Relaxed structures: Fm-3m ThSe(100) on Fm-3m Al(100)

4 cells of ThSe(100) on 9 of Al(100), with [01-1] along [011]; the film is strained by +0.7% and +0.7% in the plane and +0.0% along its normal. The learned potential PET-MAD placed the film on the substrate, for up to three pairs of terminations. DFT then relaxed up to 6 Å on each side of the interface, with the rest of the substrate held and the rest of the film rigid, and the same atoms of each slab alone.

The interface (54 Al, 16 Se and 16 Th atoms), relaxed in r2SCAN+rVV10:
86
Lattice="8.4381 0 0 0 8.4381 0 0 0 35.84" pbc="T T F"
Al 1.404 1.403 6.753
Al 4.217 1.403 6.753
Al 7.029 1.403 6.753
Al 1.404 4.216 6.753
Al 4.217 4.216 6.753
Al 7.029 4.216 6.753
Al 1.404 7.028 6.753
Al 4.217 7.028 6.753
Al 7.029 7.028 6.753
Al 2.81 2.811 8.783
Al 5.623 2.811 8.783
Al 8.435 2.811 8.783
Al 2.81 5.624 8.783
Al 5.623 5.624 8.783
Al 8.435 5.624 8.783
Al 2.81 8.436 8.783
Al 5.623 8.436 8.783
Al 8.435 8.436 8.783
Al 1.406 1.406 10.797
Al 4.219 1.406 10.797
Al 7.031 1.406 10.797
Al 1.406 4.219 10.797
Al 4.219 4.219 10.797
Al 7.031 4.219 10.797
Al 1.406 7.032 10.797
Al 4.219 7.032 10.797
Al 7.031 7.032 10.797
Al 0.006 0.008 12.827
Al 2.812 0.004 12.803
Al 5.618 0.008 12.826
Al 0.005 2.811 12.802
Al 2.812 2.813 12.795
Al 5.619 2.812 12.802
Al 0.009 5.616 12.825
Al 2.812 5.618 12.8
Al 5.615 5.616 12.824
Al 1.425 1.422 14.735
Al 4.199 1.42 14.733
Al 1.42 4.199 14.731
Al 4.204 4.2 14.73
Al 7.03 7.033 14.749
Al 7.031 1.435 14.757
Al 7.03 4.192 14.751
Al 1.433 7.027 14.753
Al 4.192 7.026 14.752
Al 0.021 0.019 16.595
Al 5.601 0.018 16.597
Al 0.013 5.607 16.595
Al 5.609 5.605 16.599
Al 2.812 0.064 16.743
Al 0.074 2.819 16.738
Al 5.548 2.816 16.736
Al 2.811 5.545 16.721
Al 2.814 2.796 16.832
Th 0.796 0.812 19.522
Th 4.795 0.799 19.52
Se 7.006 2.791 19.606
Th 0.645 4.938 19.584
Th 4.947 4.955 19.589
Se 2.786 7.018 19.613
Se 7.023 7.173 19.598
Se 2.804 2.957 19.688
Th 7.021 2.939 22.531
Th 7.007 6.999 22.526
Th 2.805 7.149 22.537
Th 2.792 2.8 22.576
Se 0.617 0.745 22.69
Se 4.975 0.757 22.69
Se 0.752 4.98 22.727
Se 4.84 4.968 22.73
Se 2.8 2.83 25.451
Se 7.019 2.83 25.451
Se 2.8 7.049 25.451
Se 7.019 7.049 25.451
Th 0.69 0.72 25.791
Th 4.909 0.72 25.791
Th 0.69 4.939 25.791
Th 4.909 4.939 25.791
Th 2.812 2.78 28.291
Th 7.031 2.78 28.291
Th 2.812 6.999 28.291
Th 7.031 6.999 28.291
Se 0.703 0.672 28.875
Se 4.922 0.672 28.875
Se 0.703 4.891 28.875
Se 4.922 4.891 28.875

The strained slab of Fm-3m ThSe(100) alone (16 Se and 16 Th atoms), relaxed in r2SCAN+rVV10:
32
Lattice="8.4381 0 0 0 8.4381 0 0 0 23.04" pbc="T T F"
Se 2.755 2.809 6.785
Se 6.974 2.809 6.785
Se 2.755 7.028 6.785
Se 6.974 7.028 6.785
Th 0.645 0.699 7.385
Th 4.864 0.699 7.385
Th 0.645 4.918 7.385
Th 4.864 4.918 7.385
Th 2.759 2.822 9.917
Th 6.978 2.822 9.917
Th 2.759 7.041 9.917
Th 6.978 7.041 9.917
Se 0.65 0.714 10.295
Se 4.869 0.714 10.295
Se 0.65 4.933 10.295
Se 4.869 4.933 10.295
Se 2.768 2.808 12.904
Se 6.987 2.808 12.904
Se 2.768 7.027 12.904
Se 6.987 7.027 12.904
Th 0.657 0.698 13.244
Th 4.876 0.698 13.244
Th 0.657 4.917 13.244
Th 4.876 4.917 13.244
Th 2.779 2.758 15.745
Th 6.998 2.758 15.745
Th 2.779 6.977 15.745
Th 6.998 6.977 15.745
Se 0.67 0.65 16.329
Se 4.889 0.65 16.329
Se 0.67 4.869 16.329
Se 4.889 4.869 16.329
